Relaxed point defects in GeSi (P21)

Each is one defect in a periodic cell, named by the atoms that it adds and removes. Nearby atoms may have rearranged, and its site needn't be the most stable one. Unless it was free, the lattice is the bulk crystal's, which may come from another functional.

One Si vacancy (Ge32Si31, charge +1, atomic moments summing to 0.5 μB), loosely relaxed in r2SCAN:
63
Lattice="0 -11.0999 0 -0.0043 -5.55 11.0985 -11.0992 -5.55 -0.0034" pbc="T T T"
Ge -9.706 -12.574 0.002
Si -6.925 -9.735 -0.002
Si -5.601 -11.185 1.325
Ge -2.847 -8.338 1.334
Ge -2.85 -2.794 1.331
Ge -11.076 -16.643 1.361
Si -8.33 -13.966 1.392
Ge -11.097 -11.114 1.377
Si -8.279 -8.358 1.352
Si -5.584 -5.641 1.354
Si -6.95 -12.561 2.697
Ge -4.228 -9.785 2.746
Si -9.703 -9.713 2.706
Si -6.937 -6.999 2.732
Si -9.712 -15.291 2.764
Ge -1.416 -12.55 2.773
Ge -1.43 -6.968 2.774
Ge -4.219 -4.236 2.765
Ge -8.349 -16.734 4.149
Si -5.603 -13.894 4.107
Ge -8.347 -11.162 4.091
Si -5.588 -8.34 4.11
Si -2.802 -11.11 4.154
Ge -11.083 -8.404 4.168
Ge -0.013 -8.399 4.168
Si -2.785 -5.569 4.172
Ge -6.937 -15.276 5.547
Si -9.746 -12.537 5.512
Ge -4.211 -12.545 5.523
Si -1.432 -9.785 5.519
Ge -6.938 -9.733 5.518
Ge -4.203 -6.964 5.514
Si -1.414 -4.231 5.527
Si -9.715 -18.143 5.577
Si -5.557 -16.667 6.94
Ge -2.791 -13.954 6.947
Si -8.375 -13.855 6.891
Ge -0.047 -11.192 6.898
Si -5.576 -11.101 6.949
Si -8.334 -8.417 6.942
Ge -2.799 -8.403 6.935
Ge -0.017 -5.613 6.92
Ge -6.929 -18.119 8.281
Ge -9.742 -15.282 8.252
Si -4.236 -15.302 8.322
Si -1.413 -12.553 8.315
Ge -7.038 -12.463 8.325
Si -4.193 -9.789 8.32
Si -1.471 -6.945 8.286
Ge -9.549 -9.972 8.402
Ge -11.077 -19.529 9.658
Ge -8.315 -16.674 9.7
Si -2.874 -16.716 9.662
Si -5.598 -13.897 9.718
Si -2.816 -11.183 9.662
Si -5.571 -8.432 9.688
Ge -0.022 -8.281 9.651
Si -4.254 -18.079 11.028
Ge -1.46 -15.331 11.037
Si -4.225 -12.502 11.04
Ge -9.614 -12.443 11.008
Ge -7.032 -9.868 11.034
Ge -1.433 -9.765 11.044
